Relaxed structures: Fm-3m NaBr(110) on R-3m GeSb2Te4(0001)

6 cells of NaBr(110) on 10 of GeSb2Te4(0001), with [1-1-2] along [10-10]; the film is strained by +4.4% and +2.3% in the plane and −2.3% along its normal. The learned potential PET-MAD placed the film on the substrate, for up to three pairs of terminations. DFT then relaxed up to 6 Å on each side of the interface, with the rest of the substrate held and the rest of the film rigid, and the same atoms of each slab alone.

The interface (54 Br, 20 Ge, 54 Na, 40 Sb and 80 Te atoms), relaxed in r2SCAN+rVV10:
248
Lattice="0 7.3783 0 -21.2992 0 0 0 0 57.6" pbc="T T F"
Te -17.037 2.46 6.857
Te -12.778 2.46 6.857
Te -8.518 2.46 6.857
Te -4.258 2.46 6.857
Te 0.002 2.46 6.857
Te -19.167 6.149 6.857
Te -14.908 6.149 6.857
Te -10.648 6.149 6.857
Te -6.388 6.149 6.857
Te -2.128 6.149 6.857
Sb -19.164 1.232 8.556
Sb -14.904 1.232 8.556
Sb -10.644 1.232 8.556
Sb -6.384 1.232 8.556
Sb -2.124 1.232 8.556
Sb -21.294 4.921 8.556
Sb -17.034 4.921 8.556
Sb -12.774 4.921 8.556
Sb -8.514 4.921 8.556
Sb -4.254 4.921 8.556
Te -17.038 0.002 10.567
Te -12.778 0.002 10.567
Te -8.518 0.002 10.567
Te -4.259 0.002 10.567
Te 0.001 0.002 10.567
Te -19.168 3.692 10.567
Te -14.908 3.692 10.567
Te -10.648 3.692 10.567
Te -6.389 3.692 10.567
Te -2.129 3.692 10.567
Ge -17.039 2.459 12.223
Ge -12.78 2.459 12.223
Ge -8.52 2.459 12.223
Ge -4.26 2.459 12.223
Ge 0 2.459 12.223
Ge -19.169 6.149 12.223
Ge -14.909 6.149 12.223
Ge -10.65 6.149 12.223
Ge -6.39 6.149 12.223
Ge -2.13 6.149 12.223
Te -19.169 1.23 13.912
Te -14.909 1.23 13.912
Te -10.65 1.23 13.912
Te -6.39 1.23 13.912
Te -2.13 1.23 13.912
Te -17.039 4.919 13.912
Te -12.78 4.919 13.912
Te -8.52 4.919 13.912
Te -4.26 4.919 13.912
Te 0 4.919 13.912
Sb -17.039 0 15.921
Sb -12.78 0 15.921
Sb -8.52 0 15.921
Sb -4.26 0 15.921
Sb 0 0 15.921
Sb -19.169 3.689 15.921
Sb -14.909 3.689 15.921
Sb -10.65 3.689 15.921
Sb -6.39 3.689 15.921
Sb -2.13 3.689 15.921
Te -17.039 2.459 17.62
Te -12.78 2.459 17.62
Te -8.52 2.459 17.62
Te -4.26 2.459 17.62
Te 0 2.459 17.62
Te -19.169 6.149 17.62
Te -14.909 6.149 17.62
Te -10.65 6.149 17.62
Te -6.39 6.149 17.62
Te -2.13 6.149 17.62
Te -19.169 1.23 20.576
Te -14.909 1.23 20.576
Te -10.65 1.23 20.576
Te -6.39 1.23 20.576
Te -2.13 1.23 20.576
Te -17.039 4.919 20.576
Te -12.78 4.919 20.576
Te -8.52 4.919 20.576
Te -4.26 4.919 20.576
Te 0 4.919 20.576
Sb -17.039 0 22.276
Sb -12.78 0 22.276
Sb -8.52 0 22.276
Sb -4.26 0 22.276
Sb 0 0 22.276
Sb -19.169 3.689 22.276
Sb -14.909 3.689 22.276
Sb -10.65 3.689 22.276
Sb -6.39 3.689 22.276
Sb -2.13 3.689 22.276
Te -17.039 2.459 24.284
Te -12.78 2.459 24.284
Te -8.52 2.459 24.284
Te -4.26 2.459 24.284
Te 0 2.459 24.284
Te -19.169 6.149 24.284
Te -14.909 6.149 24.284
Te -10.65 6.149 24.284
Te -6.39 6.149 24.284
Te -2.13 6.149 24.284
Ge -19.169 1.23 25.973
Ge -14.909 1.23 25.973
Ge -10.65 1.23 25.973
Ge -6.39 1.23 25.973
Ge -2.13 1.23 25.973
Ge -17.039 4.919 25.973
Ge -12.78 4.919 25.973
Ge -8.52 4.919 25.973
Ge -4.26 4.919 25.973
Ge 0 4.919 25.973
Te -21.288 0.019 27.626
Te -4.261 0.026 27.631
Te -6.389 3.699 27.584
Te -8.531 7.355 27.632
Te -17.042 0.005 27.692
Te -12.773 0.009 27.66
Te -19.16 3.714 27.661
Te -14.904 3.681 27.664
Te -10.665 3.699 27.666
Te -2.13 3.698 27.659
Sb -8.531 2.452 29.619
Sb -4.239 2.45 29.608
Sb -0.041 2.499 29.627
Sb -6.404 6.144 29.608
Sb -2.144 6.168 29.643
Sb -12.774 2.445 29.691
Sb -17.025 2.466 29.706
Sb -10.619 6.124 29.652
Sb -19.152 6.151 29.692
Sb -14.935 6.167 29.678
Te -6.404 1.198 31.31
Te -2.169 1.288 31.302
Te -8.48 4.876 31.296
Te -4.243 4.962 31.319
Te -14.918 1.216 31.389
Te -19.18 1.264 31.393
Te -10.576 1.269 31.36
Te -12.762 4.915 31.393
Te -0.063 4.931 31.359
Te -17.046 4.966 31.389
Na -17.719 0.645 34.549
Br -12.478 0.631 34.468
Br -15.942 3.103 34.47
Br -5.303 3.096 34.511
Br -19.427 5.542 34.491
Br -1.683 0.527 34.637
Na -7.076 0.672 34.628
Na -21.219 3.081 34.577
Na -10.666 3.125 34.559
Na -14.171 5.545 34.56
Na -3.517 5.526 34.629
Br -8.898 5.67 34.639
Na -3.516 1.849 36.447
Na -14.195 1.869 36.426
Na -17.697 4.315 36.433
Na -7.079 4.343 36.449
Br -19.47 1.854 36.484
Br -8.882 1.917 36.474
Br -12.417 4.327 36.481
Br -1.72 4.275 36.48
Na -21.196 6.726 36.481
Br -15.948 6.785 36.462
Na -10.698 6.842 36.473
Br -5.296 6.786 36.494
Br -12.415 0.649 38.548
Br -15.945 3.093 38.54
Br -5.298 3.093 38.54
Na -14.179 5.555 38.55
Na -17.714 0.627 38.552
Na -7.084 0.639 38.555
Br -1.74 0.617 38.566
Na -21.271 3.067 38.558
Na -10.623 3.118 38.556
Br -19.478 5.535 38.554
Na -3.514 5.547 38.557
Br -8.856 5.571 38.566
Br -19.497 1.863 40.579
Na -14.172 1.863 40.579
Br -8.847 1.863 40.579
Na -3.522 1.863 40.579
Na -17.722 4.322 40.579
Br -12.397 4.322 40.579
Na -7.072 4.322 40.579
Br -1.747 4.322 40.579
Na -21.272 6.782 40.579
Br -15.947 6.782 40.579
Na -10.622 6.782 40.579
Br -5.297 6.782 40.579
Na -17.722 0.633 42.614
Br -12.397 0.633 42.614
Na -7.072 0.633 42.614
Br -1.747 0.633 42.614
Na -21.272 3.093 42.614
Br -15.947 3.093 42.614
Na -10.622 3.093 42.614
Br -5.297 3.093 42.614
Br -19.497 5.552 42.614
Na -14.172 5.552 42.614
Br -8.847 5.552 42.614
Na -3.522 5.552 42.614
Br -19.497 1.863 44.648
Na -14.172 1.863 44.648
Br -8.847 1.863 44.648
Na -3.522 1.863 44.648
Na -17.722 4.322 44.648
Br -12.397 4.322 44.648
Na -7.072 4.322 44.648
Br -1.747 4.322 44.648
Na -21.272 6.782 44.648
Br -15.947 6.782 44.648
Na -10.622 6.782 44.648
Br -5.297 6.782 44.648
Na -17.725 0.634 46.653
Br -12.395 0.635 46.693
Na -7.076 0.634 46.653
Br -1.746 0.635 46.693
Na -21.275 3.094 46.653
Br -15.945 3.094 46.693
Na -10.626 3.094 46.653
Br -5.296 3.094 46.693
Br -19.495 5.554 46.693
Na -14.175 5.553 46.653
Br -8.846 5.554 46.693
Na -3.526 5.553 46.653
Br -19.498 1.866 48.701
Br -8.848 1.866 48.701
Br -12.398 4.326 48.701
Br -1.749 4.326 48.701
Br -15.948 6.785 48.701
Br -5.298 6.785 48.701
Na -14.165 1.867 48.818
Na -3.516 1.867 48.818
Na -17.715 4.327 48.818
Na -7.066 4.327 48.818
Na -21.265 6.786 48.818
Na -10.616 6.786 48.818
Na -17.723 0.641 50.551
Na -7.074 0.641 50.551
Na -21.273 3.101 50.551
Na -10.624 3.101 50.551
Na -14.173 5.56 50.551
Na -3.524 5.56 50.551
Br -12.394 0.632 50.764
Br -1.744 0.632 50.764
Br -15.943 3.092 50.764
Br -5.294 3.092 50.764
Br -19.493 5.551 50.764
Br -8.844 5.551 50.764

The strained slab of Fm-3m NaBr(110) alone (54 Br and 54 Na atoms), relaxed in r2SCAN+rVV10:
108
Lattice="0 7.3783 0 -21.2992 0 0 0 0 30.24" pbc="T T F"
Br -12.401 0.622 6.968
Br -1.754 0.625 6.965
Br -15.946 3.091 6.97
Br -5.298 3.087 6.968
Br -19.494 5.552 6.966
Br -8.84 5.558 6.964
Na -17.723 0.638 7.18
Na -7.075 0.634 7.18
Na -21.269 3.11 7.177
Na -10.629 3.087 7.176
Na -14.176 5.56 7.179
Na -3.53 5.558 7.178
Na -14.173 1.862 8.911
Na -3.522 1.864 8.909
Na -17.72 4.321 8.914
Na -7.071 4.324 8.907
Na -21.271 6.78 8.907
Na -10.624 6.781 8.911
Br -19.502 1.867 9.035
Br -8.851 1.871 9.037
Br -12.398 4.319 9.035
Br -1.752 4.318 9.037
Br -15.951 6.784 9.041
Br -5.3 6.782 9.042
Br -12.393 0.629 11.048
Br -1.747 0.629 11.049
Br -15.945 3.092 11.05
Br -5.296 3.091 11.049
Br -19.499 5.552 11.048
Br -8.846 5.555 11.048
Na -17.724 0.635 11.087
Na -7.072 0.635 11.089
Na -21.277 3.089 11.09
Na -10.619 3.098 11.09
Na -14.17 5.558 11.086
Na -3.523 5.556 11.09
Br -19.497 1.862 13.091
Na -14.172 1.862 13.091
Br -8.847 1.862 13.091
Na -3.522 1.862 13.091
Na -17.722 4.321 13.091
Br -12.397 4.321 13.091
Na -7.072 4.321 13.091
Br -1.747 4.321 13.091
Na -21.272 6.781 13.091
Br -15.947 6.781 13.091
Na -10.622 6.781 13.091
Br -5.297 6.781 13.091
Na -17.722 0.632 15.125
Br -12.397 0.632 15.125
Na -7.072 0.632 15.125
Br -1.747 0.632 15.125
Na -21.272 3.091 15.125
Br -15.947 3.091 15.125
Na -10.622 3.091 15.125
Br -5.297 3.091 15.125
Br -19.497 5.551 15.125
Na -14.172 5.551 15.125
Br -8.847 5.551 15.125
Na -3.522 5.551 15.125
Br -19.497 1.862 17.159
Na -14.172 1.862 17.159
Br -8.847 1.862 17.159
Na -3.522 1.862 17.159
Na -17.722 4.321 17.159
Br -12.397 4.321 17.159
Na -7.072 4.321 17.159
Br -1.747 4.321 17.159
Na -21.272 6.781 17.159
Br -15.947 6.781 17.159
Na -10.622 6.781 17.159
Br -5.297 6.781 17.159
Na -17.725 0.633 19.164
Br -12.395 0.634 19.205
Na -7.076 0.633 19.164
Br -1.746 0.634 19.205
Na -21.275 3.093 19.164
Br -15.945 3.093 19.205
Na -10.626 3.093 19.164
Br -5.296 3.093 19.205
Br -19.495 5.553 19.205
Na -14.175 5.552 19.164
Br -8.846 5.553 19.205
Na -3.526 5.552 19.164
Br -19.498 1.865 21.212
Br -8.848 1.865 21.212
Br -12.398 4.324 21.212
Br -1.749 4.324 21.212
Br -15.948 6.784 21.212
Br -5.298 6.784 21.212
Na -14.165 1.866 21.329
Na -3.516 1.866 21.329
Na -17.715 4.326 21.329
Na -7.066 4.326 21.329
Na -21.265 6.785 21.329
Na -10.616 6.785 21.329
Na -17.723 0.64 23.063
Na -7.074 0.64 23.063
Na -21.273 3.099 23.063
Na -10.624 3.099 23.063
Na -14.173 5.559 23.063
Na -3.524 5.559 23.063
Br -12.394 0.631 23.276
Br -1.744 0.631 23.276
Br -15.943 3.091 23.276
Br -5.294 3.091 23.276
Br -19.493 5.55 23.276
Br -8.844 5.55 23.276
